Relaxed crystal structures

SrRh6B4 (P6/mmm), relaxed in r2SCAN:
{"group": "P6/mmm", "cell": {"a": 5.653, "c": 5.592}, "sites": [["Sr", "1a", 0, 0, 0], ["Rh", "6i", 0.5, 0, 0.2527], ["B", "2c", "1/3", "2/3", 0], ["B", "2d", "1/3", "2/3", 0.5]]}

SrIr6B4 (P6/mmm), relaxed in r2SCAN:
{"group": "P6/mmm", "cell": {"a": 5.689, "c": 5.635}, "sites": [["Sr", "1a", 0, 0, 0], ["Ir", "6i", 0.5, 0, 0.2531], ["B", "2c", "1/3", "2/3", 0], ["B", "2d", "1/3", "2/3", 0.5]]}

CaRh6B4 (P6/mmm), relaxed in r2SCAN:
{"group": "P6/mmm", "cell": {"a": 5.594, "c": 5.601}, "sites": [["Ca", "1a", 0, 0, 0], ["Rh", "6i", 0.5, 0, 0.2516], ["B", "2c", "1/3", "2/3", 0], ["B", "2d", "1/3", "2/3", 0.5]]}

DyIr6B4 (P6/mmm), relaxed in r2SCAN:
{"group": "P6/mmm", "cell": {"a": 5.595, "c": 5.689}, "sites": [["Dy", "1a", 0, 0, 0], ["Ir", "6i", 0.5, 0, 0.2521], ["B", "2c", "1/3", "2/3", 0], ["B", "2d", "1/3", "2/3", 0.5]]}

LaIr6B4 (P6/mmm), relaxed in r2SCAN:
{"group": "P6/mmm", "cell": {"a": 5.667, "c": 5.679}, "sites": [["La", "1a", 0, 0, 0], ["Ir", "6i", 0.5, 0, 0.2538], ["B", "2c", "1/3", "2/3", 0], ["B", "2d", "1/3", "2/3", 0.5]]}

KRh6B4 (P6/mmm), relaxed in r2SCAN:
{"group": "P6/mmm", "cell": {"a": 5.668, "c": 5.561}, "sites": [["K", "1a", 0, 0, 0], ["Rh", "6i", 0.5, 0, 0.2523], ["B", "2c", "1/3", "2/3", 0], ["B", "2d", "1/3", "2/3", 0.5]]}
